Relaxed structures: P63mc CdSe(10-10) on R-3c Al2O3(0001)

2 cells of CdSe(10-10) on 3 of Al2O3(0001), with [1-213] along [10-10]; the film is strained by +1.1% and −5.0% in the plane and +2.3% along its normal. The learned potential PET-MAD placed the film on the substrate, for up to three pairs of terminations. DFT then relaxed up to 6 Å on each side of the interface, with the rest of the substrate held and the rest of the film rigid, and the same atoms of each slab alone.

The strained slab of P63mc CdSe(10-10) alone (24 Cd and 24 Se atoms), relaxed in r2SCAN+rVV10:
48
Lattice="0 8.2256 0 -7.1236 -4.1128 0 0 0 34.56" pbc="T T F"
Se -7.069 -0.364 6.793
Se -3.507 5.805 6.793
Cd -2.335 -0.394 7.706
Cd -5.897 1.662 7.706
Cd -5.63 -1.984 8.246
Cd -2.069 4.184 8.246
Se -3.42 1.841 8.446
Se -6.982 3.898 8.446
Se -5.192 -1.235 10.787
Se -1.631 4.934 10.787
Cd -3.875 1.049 10.935
Cd -0.314 7.218 10.934
Se -1.609 0.863 12.231
Se -5.171 2.92 12.231
Cd -0.285 3.15 12.181
Cd -3.847 5.207 12.181
Se -6.949 -0.166 14.659
Cd -2.069 0.068 14.709
Cd -5.63 2.124 14.709
Se -3.387 6.003 14.659
Cd -5.628 -1.991 16.015
Cd -2.066 4.178 16.015
Se -3.39 1.891 16.066
Se -6.952 3.948 16.066
Se -5.168 -1.195 18.494
Cd -3.85 1.096 18.544
Se -1.606 4.974 18.494
Cd -0.288 7.265 18.544
Se -1.609 0.863 19.901
Se -5.171 2.92 19.901
Cd -0.285 3.15 19.85
Cd -3.847 5.207 19.85
Se -6.949 -0.166 22.329
Se -3.387 6.003 22.329
Cd -2.069 0.068 22.379
Cd -5.63 2.124 22.379
Cd -5.652 -2.036 23.626
Cd -2.09 4.133 23.626
Se -3.413 1.851 23.773
Se -6.975 3.908 23.773
Se -5.199 -1.244 26.116
Se -1.637 4.925 26.116
Cd -3.848 1.101 26.313
Cd -0.286 7.27 26.313
Cd -0.552 2.689 26.855
Cd -4.114 4.746 26.855
Se -1.725 0.664 27.767
Se -5.287 2.72 27.767
